Relaxed structures from a DFT study of interstitial H at the threading screw (c-type) dislocation in GaN (P63mc)

They can include metastable forms and reference structures, such as a clean host or a free molecule. Learned potentials proposed many of the starting structures, and made any amorphous part.

The defect in the dipole's cell (Ga336HN336, charge -1), relaxed in r2SCAN:
673
Lattice="17.5781 -19.2567 2.5678 20.6375 19.2567 -2.5087 0 0 10.3674" pbc="T T T"
N 15.393 13.268 -1.442
N 20.153 10.533 -1.256
N 23.318 10.564 -1.298
N 24.894 13.343 -1.287
N 18.569 13.28 -1.226
N 21.728 13.318 -1.172
N 20.123 16.073 -0.975
N 23.29 16.097 -0.997
Ga 13.754 8.681 -0.94
Ga 26.508 8.765 -0.854
Ga 15.353 11.429 -0.836
Ga 15.351 5.937 -0.67
Ga 16.948 8.685 -0.701
Ga 23.331 8.728 -0.655
Ga 24.919 11.492 -0.72
Ga 24.924 5.991 -0.649
Ga 20.144 8.702 -0.603
Ga 18.547 11.435 -0.643
Ga 21.734 11.465 -0.602
Ga 16.953 14.172 -0.629
Ga 18.551 5.951 -0.514
Ga 21.743 5.968 -0.505
Ga 20.13 14.204 -0.484
Ga 23.317 14.227 -0.513
Ga 16.964 3.206 -0.331
Ga 20.159 3.217 -0.277
Ga 23.345 3.235 -0.334
Ga 18.517 16.946 -0.286
N 4.239 3.235 -0.248
Ga 21.698 16.965 -0.24
Ga 12.199 0.462 0.021
Ga 15.394 0.467 -0.008
Ga 18.584 0.468 0.003
Ga 21.763 0.478 0.01
Ga 24.923 0.506 -0.024
N 7.487 3.221 0.058
N 9.259 0.389 0.236
Ga 2.619 2.286 0.234
N 32.86 3.273 0.171
Ga 17.019 -2.279 0.327
Ga 23.398 -2.268 0.363
Ga 5.817 2.283 0.355
Ga 34.469 2.272 0.425
Ga 13.832 -2.275 0.489
N 9.048 5.931 0.494
Ga 26.575 -2.251 0.565
N 31.242 5.993 0.558
N 10.617 8.674 0.675
Ga 24.986 -5.029 0.755
N 8.947 -3.13 0.787
Ga 31.277 2.314 0.789
N 10.736 3.201 0.803
N 29.597 3.248 0.791
N 29.66 8.752 0.783
N 7.429 -5.904 0.935
Ga 12.249 -5.007 0.925
Ga 10.636 -2.234 0.947
Ga 9.045 2.38 0.87
Ga 7.387 5.021 0.87
Ga 32.892 5.063 0.947
N 12.222 5.924 0.959
N 28.067 5.991 1.003
N 13.796 8.667 1.016
Ga 28.151 -5.042 1.131
N 31.411 -3.208 1.051
Ga 8.982 7.76 1.137
N 26.485 8.748 1.101
N 15.398 11.398 1.116
Ga 10.654 -7.746 1.171
N 24.9 11.505 1.235
N 5.81 -3.153 1.32
N 15.378 5.901 1.287
N 24.916 5.953 1.307
N 16.972 8.66 1.253
N 20.152 8.683 1.35
N 23.322 8.717 1.299
N 18.573 11.417 1.309
N 17.017 14.125 1.321
Ga 29.745 -7.812 1.409
Ga 9.063 -4.968 1.379
N 34.565 -3.221 1.432
Ga 29.729 -2.287 1.405
N 13.805 3.125 1.432
N 26.527 3.163 1.381
Ga 10.581 5.012 1.383
Ga 29.717 5.057 1.422
N 18.562 5.916 1.441
N 21.744 5.935 1.449
N 21.733 11.471 1.351
N 23.311 14.255 1.441
Ga 7.475 -7.749 1.522
Ga 12.165 7.767 1.518
N 20.148 14.222 1.471
Ga 31.337 -5.062 1.624
N 28.269 0.344 1.647
N 16.982 3.154 1.626
N 23.353 3.175 1.624
Ga 28.116 7.827 1.597
Ga 13.759 10.509 1.613
N 7.158 -0.364 1.668
N 20.169 3.169 1.679
Ga 26.523 10.58 1.739
N 18.557 16.977 1.673
N 21.716 17.003 1.714
Ga 5.873 -5.019 1.793
N 1.016 -0.408 1.843
N 4.156 -0.386 1.805
N 32.914 -0.437 1.796
Ga 15.353 7.764 1.822
Ga 15.376 13.219 1.785
Ga 7.394 -2.245 1.895
N 29.553 -0.361 1.946
N 36.072 -0.421 1.877
N 15.421 0.39 1.948
N 24.991 0.404 1.94
Ga 28.185 2.289 1.892
Ga 13.756 5.015 1.858
Ga 26.545 5.048 1.858
Ga 24.939 7.808 1.872
Ga 16.959 10.501 1.866
Ga 23.34 10.556 1.933
Ga 24.928 13.325 1.942
Ga 32.942 -2.359 2.036
N 12.254 0.285 1.976
N 18.6 0.413 1.959
N 21.789 0.419 1.967
Ga 18.555 7.773 1.987
Ga 21.752 7.79 2.006
Ga 20.157 10.52 1.977
Ga 18.573 13.231 2.01
Ga 12.232 2.214 2.051
Ga 16.959 5.03 2.09
Ga 23.355 5.05 2.098
Ga 21.74 13.295 2.058
Ga 4.242 -2.274 2.187
N 2.608 2.352 2.191
Ga 20.159 5.04 2.163
Ga 23.318 16.06 2.231
N 15.396 -16.019 2.326
N 18.602 -16.022 2.258
N 17.025 -2.335 2.281
N 20.216 -2.327 2.257
N 23.414 -2.331 2.323
Ga 8.803 0.345 2.313
Ga 15.389 2.283 2.314
Ga 24.972 2.305 2.289
N 5.796 2.38 2.305
Ga 20.133 16.034 2.254
N 13.843 -2.358 2.441
Ga 18.578 2.295 2.395
Ga 21.773 2.302 2.397
N 34.438 2.347 2.389
N 17 -13.283 2.526
N 20.206 -13.288 2.518
N 18.621 -5.067 2.488
N 21.813 -5.069 2.523
N 26.636 -2.38 2.543
N 18.609 -10.546 2.619
N 17.019 -7.802 2.644
N 20.215 -7.809 2.618
N 15.427 -5.071 2.596
Ga 34.489 0.441 2.631
Ga 2.588 0.462 2.587
Ga 5.708 0.475 2.587
N 13.809 -13.254 2.714
N 23.418 -13.303 2.69
N 21.812 -10.555 2.683
N 15.414 -10.531 2.715
N 23.41 -7.817 2.743
N 25.003 -5.075 2.711
Ga 17.017 -0.452 2.7
Ga 26.59 -0.459 2.709
Ga 20.199 -0.447 2.699
Ga 23.39 -0.439 2.719
Ga 31.369 0.394 2.656
Ga 37.643 0.45 2.652
Ga 17.004 -16.974 2.806
N 13.82 -7.799 2.82
Ga 13.851 -0.457 2.756
N 8.961 2.27 2.828
N 31.251 2.289 2.809
N 7.416 5.052 2.824
N 25.009 -10.578 2.904
N 12.238 -5.079 2.877
N 10.682 -2.416 2.907
N 32.842 5.083 2.893
N 12.208 -10.513 2.957
N 26.588 -7.85 3.007
Ga 18.626 -3.198 2.979
Ga 21.81 -3.194 3.004
Ga 4.19 3.208 2.979
Ga 18.599 -14.223 3.073
N 10.614 -7.753 3.128
N 28.167 -5.169 3.082
Ga 15.452 -3.203 3.075
Ga 10.717 -0.53 3.11
N 9.028 7.751 3.095
Ga 15.416 -14.223 3.163
Ga 21.784 -14.228 3.15
Ga 20.198 -11.47 3.247
Ga 17.035 -5.952 3.214
Ga 20.213 -5.953 3.18
Ga 24.994 -3.187 3.157
Ga 17.016 -11.467 3.259
Ga 18.616 -8.711 3.266
Ga 21.795 -8.716 3.319
Ga 23.387 -5.956 3.294
N 9.012 -4.979 3.34
N 29.844 -2.693 3.309
Ga 7.37 3.173 3.272
Ga 32.846 3.195 3.343
N 10.626 4.961 3.344
Ga 23.377 -11.483 3.399
Ga 13.837 -11.443 3.433
Ga 15.438 -8.704 3.366
N 29.785 -7.844 3.364
Ga 13.859 -5.96 3.402
Ga 12.306 -3.23 3.376
N 29.659 5.016 3.378
Ga 24.964 -8.741 3.522
N 7.435 -7.739 3.479
N 12.206 7.734 3.477
N 28.077 7.807 3.549
Ga 12.244 -8.685 3.604
Ga 26.531 -6.009 3.573
N 31.417 -5.151 3.569
Ga 28.125 -3.348 3.627
N 13.794 10.502 3.57
Ga 10.656 -11.445 3.738
Ga 10.658 -5.918 3.748
Ga 8.976 5.913 3.719
N 26.491 10.575 3.693
N 15.387 13.266 3.739
Ga 28.147 -8.742 3.841
N 5.845 -4.971 3.751
N 13.801 4.975 3.815
N 26.484 5.032 3.812
Ga 31.293 5.964 3.793
N 15.384 7.746 3.777
N 24.908 7.799 3.825
N 16.976 10.511 3.819
Ga 9.066 -8.677 3.935
N 7.427 -2.165 3.853
Ga 29.584 -0.92 3.9
N 28.026 2.24 3.853
N 18.564 7.764 3.94
Ga 10.573 8.68 3.904
N 20.153 10.533 3.93
N 23.321 10.558 3.886
N 24.896 13.335 3.897
Ga 29.746 -6.008 3.978
Ga 9.078 -3.155 3.992
N 33.079 -2.503 3.952
N 12.243 2.174 3.995
Ga 10.563 3.129 3.996
Ga 29.713 3.174 4.05
N 16.977 5.002 4.044
N 21.739 7.783 3.958
Ga 29.706 8.737 4.011
N 18.562 13.281 3.964
N 21.726 13.318 4.012
N 4.252 -2.228 4.142
N 20.154 5.018 4.115
N 23.324 5.032 4.051
Ga 7.478 -5.917 4.163
N 24.905 2.275 4.241
Ga 12.156 5.918 4.187
Ga 28.123 5.972 4.216
Ga 13.754 8.679 4.244
N 20.112 16.079 4.209
N 23.286 16.096 4.187
Ga 31.375 -3.337 4.287
N 15.391 2.243 4.267
N 18.572 2.261 4.349
Ga 26.526 8.736 4.326
Ga 15.351 11.428 4.347
N 31.324 -0.341 4.404
N 21.747 2.271 4.35
Ga 5.891 -3.169 4.545
N 2.635 0.502 4.54
N 5.841 0.535 4.519
Ga 15.351 5.936 4.514
Ga 24.942 5.979 4.535
Ga 16.949 8.685 4.483
Ga 23.339 8.722 4.528
Ga 18.545 11.435 4.544
Ga 24.926 11.482 4.462
N 34.497 0.479 4.575
N 37.666 0.492 4.608
Ga 26.546 3.239 4.607
Ga 20.147 8.701 4.581
Ga 21.735 11.464 4.582
Ga 16.941 14.17 4.569
Ga 34.591 -3.357 4.688
N 13.781 -0.504 4.712
N 16.986 -0.489 4.655
N 20.17 -0.484 4.653
N 23.324 -0.485 4.672
N 26.395 -0.507 4.667
Ga 13.748 3.192 4.654
Ga 18.553 5.951 4.669
Ga 21.749 5.967 4.679
Ga 20.125 14.207 4.7
Ga 23.317 14.225 4.671
N 16.993 -16.915 4.766
Ga 28.033 0.478 4.847
Ga 23.352 3.234 4.848
N 18.607 -3.224 4.934
Ga 33.088 -0.784 4.864
Ga 7.498 -0.401 4.906
N 4.236 3.236 4.937
Ga 16.965 3.206 4.853
Ga 20.162 3.217 4.906
Ga 18.496 16.956 4.893
Ga 21.689 16.966 4.945
N 18.597 -14.175 5.028
N 15.399 -3.224 5.031
N 21.81 -3.227 4.961
Ga 4.245 -0.447 5.04
N 15.399 -14.179 5.12
N 21.793 -14.171 5.104
N 20.215 -5.966 5.135
N 25.013 -3.236 5.118
Ga 1.043 -0.461 5.074
Ga 36.078 -0.474 5.121
N 10.462 -0.401 5.091
N 17.004 -11.439 5.213
N 20.205 -11.441 5.2
N 18.611 -8.702 5.219
N 17.011 -5.959 5.168
Ga 12.198 0.461 5.205
Ga 15.393 0.466 5.176
Ga 18.581 0.468 5.188
Ga 21.754 0.479 5.194
Ga 24.9 0.505 5.166
N 7.487 3.223 5.243
N 15.409 -8.692 5.319
N 21.813 -8.712 5.273
N 23.417 -5.976 5.251
N 12.17 -3.194 5.339
N 32.785 3.343 5.306
N 23.405 -11.46 5.353
N 13.805 -11.427 5.385
N 13.801 -5.948 5.358
N 9.258 0.389 5.42
Ga 2.614 2.287 5.418
Ga 18.586 -16.053 5.487
N 25.009 -8.739 5.479
N 26.605 -5.995 5.533
Ga 17.017 -2.281 5.511
Ga 20.206 -2.279 5.485
Ga 23.392 -2.269 5.549
Ga 5.816 2.284 5.539
Ga 15.399 -16.064 5.567
N 12.202 -8.682 5.56
N 28.216 -3.237 5.593
Ga 34.378 2.294 5.608
Ga 20.186 -13.3 5.747
N 10.61 -11.444 5.696
N 10.593 -5.917 5.707
Ga 18.619 -5.031 5.718
Ga 13.831 -2.277 5.673
Ga 26.565 -2.251 5.75
N 9.049 5.937 5.678
N 31.226 6.03 5.749
Ga 17.004 -13.302 5.756
Ga 18.606 -10.544 5.849
N 28.195 -8.754 5.799
Ga 20.207 -7.789 5.848
Ga 15.433 -5.029 5.827
Ga 21.804 -5.032 5.753
Ga 13.83 -13.289 5.937
Ga 23.37 -13.311 5.917
Ga 15.427 -10.535 5.943
Ga 21.79 -10.549 5.913
N 9.022 -8.68 5.891
Ga 17.025 -7.783 5.875
N 29.785 -5.994 5.937
Ga 24.981 -5.031 5.941
N 10.62 8.687 5.86
Ga 23.391 -7.796 5.973
N 8.946 -3.133 5.971
N 10.736 3.204 5.986
N 29.519 3.369 5.984
N 29.651 8.769 5.967
Ga 24.975 -10.57 6.134
Ga 13.838 -7.777 6.051
N 7.43 -5.911 6.119
Ga 12.247 -5.01 6.109
Ga 10.634 -2.236 6.131
Ga 9.045 2.381 6.054
Ga 7.388 5.024 6.054
Ga 32.892 5.106 6.121
N 12.223 5.93 6.143
Ga 12.241 -10.526 6.183
Ga 26.564 -7.81 6.24
N 31.354 -3.218 6.228
Ga 31.144 0.352 6.194
N 28.019 6.043 6.163
N 13.796 8.678 6.2
Ga 28.142 -5.044 6.324
Ga 8.985 7.768 6.321
N 26.467 8.768 6.278
N 15.395 11.422 6.3
Ga 10.652 -7.753 6.355
Ga 31.232 2.575 6.395
N 16.97 8.67 6.437
N 24.892 11.512 6.416
N 5.809 -3.156 6.503
N 15.377 5.906 6.47
N 24.904 5.962 6.489
N 20.145 8.694 6.534
N 23.315 8.723 6.481
N 18.559 11.446 6.496
N 21.727 11.477 6.534
N 16.982 14.205 6.519
Ga 29.74 -7.817 6.592
Ga 9.063 -4.972 6.562
N 34.529 -3.227 6.644
Ga 29.692 -2.313 6.647
N 13.805 3.128 6.615
N 26.506 3.183 6.561
Ga 10.582 5.015 6.566
Ga 29.666 5.152 6.617
N 18.56 5.921 6.624
N 21.738 5.941 6.632
N 23.305 14.258 6.624
Ga 7.478 -7.757 6.706
Ga 12.166 7.773 6.702
N 20.14 14.231 6.653
Ga 31.329 -5.069 6.792
N 32.874 -0.493 6.815
N 28.224 0.372 6.799
N 16.981 3.157 6.81
N 23.346 3.18 6.805
Ga 28.095 7.858 6.779
Ga 13.76 10.521 6.797
N 18.556 16.994 6.845
N 7.156 -0.366 6.851
N 20.166 3.172 6.862
Ga 26.515 10.592 6.922
N 21.71 17.003 6.898
Ga 5.873 -5.022 6.977
N 0.999 -0.406 7.029
N 4.15 -0.386 6.99
N 29.501 -0.36 7.043
Ga 13.755 5.018 7.041
Ga 26.535 5.066 7.044
Ga 15.352 7.769 7.005
Ga 16.954 10.513 7.05
Ga 15.37 13.245 6.975
Ga 7.391 -2.247 7.079
N 36.019 -0.404 7.076
N 15.421 0.392 7.132
N 18.601 0.414 7.143
N 24.991 0.416 7.129
Ga 28.173 2.328 7.083
Ga 24.932 7.817 7.055
Ga 23.334 10.561 7.116
Ga 24.923 13.33 7.125
Ga 32.888 -2.332 7.241
N 12.254 0.287 7.16
N 21.789 0.422 7.152
Ga 12.232 2.216 7.234
Ga 18.551 7.779 7.171
Ga 21.745 7.797 7.188
Ga 20.146 10.535 7.16
Ga 18.547 13.273 7.191
Ga 21.732 13.3 7.241
Ga 16.958 5.033 7.273
Ga 20.156 5.043 7.346
Ga 23.349 5.056 7.281
N 18.591 -16.024 7.443
Ga 4.239 -2.276 7.371
N 20.22 -2.326 7.441
N 2.602 2.352 7.374
Ga 20.121 16.04 7.436
Ga 23.314 16.062 7.413
N 15.363 -16.03 7.526
N 17.027 -2.334 7.465
N 23.424 -2.326 7.508
Ga 8.8 0.344 7.496
Ga 15.389 2.285 7.497
Ga 24.966 2.317 7.474
N 5.794 2.379 7.488
N 13.844 -2.356 7.625
Ga 18.577 2.296 7.578
Ga 21.771 2.305 7.58
N 34.376 2.362 7.572
N 16.996 -13.285 7.711
N 20.205 -13.288 7.702
N 18.624 -5.066 7.671
N 21.82 -5.066 7.708
N 26.661 -2.343 7.73
N 18.61 -10.546 7.803
N 17.022 -7.799 7.827
N 20.218 -7.807 7.802
N 15.428 -5.069 7.78
Ga 34.35 0.431 7.796
Ga 2.578 0.461 7.77
Ga 5.704 0.474 7.77
Ga 37.611 0.451 7.836
N 23.419 -13.298 7.874
N 13.812 -13.231 7.888
N 21.814 -10.552 7.868
N 15.417 -10.524 7.895
N 23.417 -7.809 7.927
N 25.018 -5.059 7.896
Ga 13.851 -0.455 7.939
Ga 17.017 -0.451 7.884
Ga 20.2 -0.446 7.883
Ga 23.394 -0.434 7.903
Ga 26.603 -0.43 7.899
Ga 16.986 -16.974 7.993
N 13.821 -7.795 8.003
N 8.96 2.27 8.011
N 7.417 5.053 8.007
N 25.015 -10.564 8.09
N 12.208 -10.502 8.138
N 12.238 -5.077 8.061
N 10.682 -2.414 8.09
N 32.873 5.177 8.076
N 26.606 -7.812 8.195
Ga 18.628 -3.197 8.162
Ga 21.818 -3.191 8.187
Ga 4.187 3.207 8.162
Ga 15.405 -14.221 8.346
Ga 18.597 -14.224 8.257
Ga 21.784 -14.225 8.334
N 10.613 -7.747 8.311
N 28.214 -5.061 8.284
Ga 15.453 -3.201 8.258
Ga 25.02 -3.171 8.339
Ga 10.716 -0.528 8.293
N 31.153 2.72 8.279
N 9.03 7.753 8.279
Ga 17.015 -11.467 8.443
Ga 20.199 -11.469 8.43
Ga 18.618 -8.71 8.449
Ga 20.218 -5.951 8.364
Ga 17.038 -5.95 8.397
Ga 15.441 -8.698 8.548
Ga 21.8 -8.711 8.503
N 29.789 -7.817 8.549
Ga 23.4 -5.947 8.478
N 9.011 -4.976 8.523
Ga 7.368 3.173 8.455
N 10.627 4.962 8.528
Ga 23.382 -11.476 8.583
Ga 13.841 -11.428 8.615
Ga 13.861 -5.957 8.586
Ga 12.307 -3.228 8.559
N 29.953 -2.424 8.609
Ga 32.871 3.314 8.587
N 29.58 5.183 8.566
Ga 24.978 -8.721 8.705
N 7.43 -7.732 8.662
N 31.423 -5.095 8.747
N 12.207 7.736 8.66
N 28.049 7.865 8.735
Ga 12.245 -8.676 8.788
Ga 26.57 -5.956 8.753
Ga 28.225 -3.212 8.84
N 13.797 10.505 8.753
Ga 10.652 -11.416 8.929
Ga 10.658 -5.914 8.931
N 5.841 -4.968 8.934
Ga 8.977 5.914 8.902
N 26.481 10.597 8.877
Ga 28.155 -8.726 9.026
N 7.426 -2.164 9.037
Ga 29.882 -0.505 9.012
N 27.996 2.303 9.025
N 13.8 4.976 8.999
N 26.464 5.063 9.001
Ga 31.284 5.994 8.964
N 15.384 7.747 8.96
N 24.898 7.812 9.01
N 16.977 10.511 9.002
Ga 9.062 -8.664 9.12
H 31.471 1.241 9.061
N 18.563 7.764 9.123
N 21.735 7.785 9.141
Ga 10.574 8.682 9.087
Ga 29.76 -5.977 9.164
Ga 9.078 -3.153 9.175
N 33.001 -2.245 9.202
N 12.244 2.175 9.178
Ga 10.563 3.13 9.179
Ga 29.627 3.348 9.207
N 16.975 5.002 9.227
N 23.315 5.034 9.234
Ga 29.7 8.755 9.193
Ga 7.476 -5.912 9.347
N 4.25 -2.228 9.326
N 20.15 5.018 9.299
N 24.894 2.281 9.427
Ga 12.156 5.919 9.37
Ga 28.078 6.046 9.415
Ga 31.405 -3.294 9.491
N 15.391 2.244 9.451
N 18.571 2.261 9.532
N 21.744 2.271 9.534
Ga 5.89 -3.167 9.729
N 2.635 0.502 9.723
N 5.841 0.534 9.702
N 16.988 -0.488 9.839
N 20.175 -0.483 9.837
N 34.495 0.501 9.775
N 37.665 0.496 9.79
Ga 13.748 3.193 9.838
Ga 26.526 3.256 9.786
N 16.979 -16.913 9.95
Ga 34.528 -3.234 9.854
N 13.782 -0.503 9.895
N 23.34 -0.482 9.856
N 26.445 -0.488 9.862
N 31.353 0.584 9.88
Ga 28.097 0.489 10.039
N 18.61 -3.222 10.117
N 21.814 -3.225 10.144
Ga 7.499 -0.401 10.09
N 18.597 -14.176 10.211
N 15.401 -3.222 10.214
Ga 32.895 -0.467 10.194
Ga 4.245 -0.447 10.222
N 15.398 -14.175 10.301
N 21.793 -14.171 10.287
N 20.218 -5.964 10.318
N 25.023 -3.23 10.3
Ga 1.04 -0.46 10.253
Ga 36.067 -0.473 10.279
N 10.463 -0.4 10.274
N 17.007 -11.438 10.397
N 20.206 -11.442 10.383
N 18.613 -8.701 10.403
N 17.014 -5.955 10.351
N 23.422 -5.973 10.434
N 23.407 -11.459 10.536
N 15.415 -8.68 10.502
N 21.815 -8.711 10.457
N 13.803 -5.943 10.542
N 12.171 -3.192 10.523
N 13.819 -11.393 10.569
Ga 15.375 -16.07 10.731
Ga 18.578 -16.055 10.669
N 12.205 -8.669 10.744
N 25.013 -8.735 10.661
N 26.616 -5.984 10.709
Ga 20.209 -2.278 10.668
N 28.245 -3.212 10.784
Ga 17.006 -13.303 10.938
Ga 20.186 -13.3 10.931
N 10.61 -11.408 10.883
N 10.594 -5.911 10.89
Ga 18.622 -5.028 10.901
Ga 21.807 -5.031 10.936
Ga 18.609 -10.543 11.032
N 28.2 -8.748 10.982
Ga 20.21 -7.788 11.031
Ga 15.435 -5.026 11.01
Ga 23.37 -13.311 11.1
Ga 13.856 -13.246 11.124
Ga 15.438 -10.519 11.129
Ga 21.791 -10.549 11.096
N 9.02 -8.664 11.075
Ga 17.029 -7.777 11.059
N 29.801 -5.982 11.12
Ga 13.841 -7.77 11.234
Ga 23.393 -7.795 11.155
Ga 24.976 -10.569 11.316
Ga 12.246 -10.511 11.368
Ga 26.567 -7.806 11.42
